Relaxed surfaces of ReCuNaCl6 (P21)

Miller indices refer to the conventional cell with roughly a = 6.2 Å, b = 6.1 Å, c = 11.0 Å, beta = 90.5°. A slab's termination, or an adsorbate's site, needn't be the most stable one. Unless it was free, the lattice is the bulk crystal's, which may come from another functional.

A (001) slab with CO added as an adsorbate (1 C, 24 Cl, 4 Cu, 4 Na, 1 O and 4 Re atoms), relaxed in r2SCAN+rVV10 with the first 18 atoms held:
38
Lattice="8.7045 0 0 -0.2757 8.7002 0 0 0 23.9384" pbc="T T F"
Cl 3.341 2.816 6.18
Cl 7.215 3.818 6.157
Cl 7.555 7.166 6.18
Cl 2.725 8.168 6.157
Cu 5.457 2.682 6.812
Cu 0.967 7.032 6.812
Re 3.148 1.128 7.843
Cl 0.837 1.422 7.754
Re 7.363 5.478 7.843
Cl 5.051 5.772 7.754
Cl 5.534 0.713 7.886
Cl 1.044 5.063 7.886
Cl 3.413 2.737 9.56
Cl 7.096 3.837 9.553
Cl 7.628 7.087 9.56
Cl 2.606 8.187 9.553
Na 7.629 1.132 9.678
Na 3.139 5.482 9.678
Na 3.276 1.151 11.78
Na 7.463 5.487 11.779
Cl 5.987 0.655 11.878
Cl 0.508 1.322 11.906
Cl 1.489 5.035 11.883
Cl 4.72 5.655 11.86
Cl 2.691 7.739 13.548
Re 7.584 0.973 13.599
Cl 7.099 3.358 13.559
Re 3.123 5.372 13.57
Cl 3.52 3.087 13.727
Cl 7.725 7.397 13.7
Cu 0.36 3.39 14.645
Cl 4.781 5.792 15.203
Cl 5.93 0.797 15.28
Cl 0.552 1.268 15.281
Cl 1.466 5.177 15.269
Cu 3.954 7.95 15.539
C 2.983 8.286 17.024
O 2.364 8.48 17.953

A (001) slab (24 Cl, 4 Cu, 4 Na and 4 Re atoms), relaxed in r2SCAN+rVV10 with the first 18 atoms held:
36
Lattice="8.7045 0 0 -0.2757 8.7002 0 0 0 23.9384" pbc="T T F"
Cl 3.341 2.816 6.18
Cl 7.215 3.818 6.157
Cl 7.555 7.166 6.18
Cl 2.725 8.168 6.157
Cu 5.457 2.682 6.812
Cu 0.967 7.032 6.812
Re 3.148 1.128 7.843
Cl 0.837 1.422 7.754
Re 7.363 5.478 7.843
Cl 5.051 5.772 7.754
Cl 5.534 0.713 7.886
Cl 1.044 5.063 7.886
Cl 3.413 2.737 9.56
Cl 7.096 3.837 9.553
Cl 7.628 7.087 9.56
Cl 2.606 8.187 9.553
Na 7.629 1.132 9.678
Na 3.139 5.482 9.678
Na 3.274 1.139 11.769
Na 7.486 5.483 11.77
Cl 5.994 0.695 11.892
Cl 0.521 1.325 11.888
Cl 1.501 5.045 11.894
Cl 4.733 5.673 11.887
Re 7.624 1.01 13.604
Cl 7.139 3.382 13.567
Re 3.131 5.363 13.604
Cl 2.645 7.735 13.559
Cl 3.493 3.061 13.695
Cl 7.711 7.409 13.69
Cu 0.41 3.366 14.641
Cu 4.61 7.714 14.647
Cl 5.967 0.811 15.288
Cl 0.598 1.252 15.269
Cl 1.478 5.167 15.292
Cl 4.815 5.602 15.267

A (001) slab (24 Cl, 4 Cu, 4 Na and 4 Re atoms), relaxed in HSE06+D4 with the first 18 atoms held:
36
Lattice="8.7045 0 0 -0.2757 8.7002 0 0 0 23.9384" pbc="T T F"
Cl 3.341 2.816 6.18
Cl 7.215 3.818 6.157
Cl 7.555 7.166 6.18
Cl 2.725 8.168 6.157
Cu 5.457 2.682 6.812
Cu 0.967 7.032 6.812
Re 3.148 1.128 7.843
Cl 0.837 1.422 7.754
Re 7.363 5.478 7.843
Cl 5.051 5.772 7.754
Cl 5.534 0.713 7.886
Cl 1.044 5.063 7.886
Cl 3.413 2.737 9.56
Cl 7.096 3.837 9.553
Cl 7.628 7.087 9.56
Cl 2.606 8.187 9.553
Na 7.629 1.132 9.678
Na 3.139 5.482 9.678
Na 3.287 1.152 11.788
Na 7.501 5.502 11.788
Cl 6.013 0.71 11.927
Cl 0.526 1.292 11.891
Cl 1.523 5.06 11.927
Cl 4.741 5.642 11.891
Re 7.649 1.015 13.616
Cl 7.2 3.373 13.577
Re 3.159 5.365 13.616
Cl 2.71 7.724 13.577
Cl 3.501 3.073 13.725
Cl 7.716 7.423 13.725
Cu 0.454 3.431 14.755
Cu 4.669 7.781 14.755
Cl 6.035 0.895 15.341
Cl 0.627 1.254 15.257
Cl 1.545 5.245 15.341
Cl 4.841 5.604 15.257

A (001) slab with CO added as an adsorbate (1 C, 24 Cl, 4 Cu, 4 Na, 1 O and 4 Re atoms), relaxed in HSE06+D4 with the first 18 atoms held:
38
Lattice="8.7045 0 0 -0.2757 8.7002 0 0 0 23.9384" pbc="T T F"
Cl 3.341 2.816 6.18
Cl 7.215 3.818 6.157
Cl 7.555 7.166 6.18
Cl 2.725 8.168 6.157
Cu 5.457 2.682 6.812
Cu 0.967 7.032 6.812
Re 3.148 1.128 7.843
Cl 0.837 1.422 7.754
Re 7.363 5.478 7.843
Cl 5.051 5.772 7.754
Cl 5.534 0.713 7.886
Cl 1.044 5.063 7.886
Cl 3.413 2.737 9.56
Cl 7.096 3.837 9.553
Cl 7.628 7.087 9.56
Cl 2.606 8.187 9.553
Na 7.629 1.132 9.678
Na 3.139 5.482 9.678
Na 3.268 1.173 11.8
Na 7.474 5.484 11.798
Cl 5.986 0.654 11.903
Cl 0.491 1.287 11.923
Cl 1.509 5.037 11.919
Cl 4.722 5.635 11.873
Cl 2.718 7.731 13.55
Re 7.576 0.957 13.612
Cl 7.13 3.331 13.583
Re 3.145 5.378 13.591
Cl 7.713 7.393 13.732
Cl 3.523 3.1 13.76
Cu 0.374 3.45 14.76
Cl 4.804 5.776 15.212
Cl 5.95 0.822 15.313
Cl 0.536 1.264 15.282
Cl 1.519 5.243 15.322
Cu 3.983 7.959 15.566
C 2.938 8.273 17.053
O 2.29 8.451 17.954
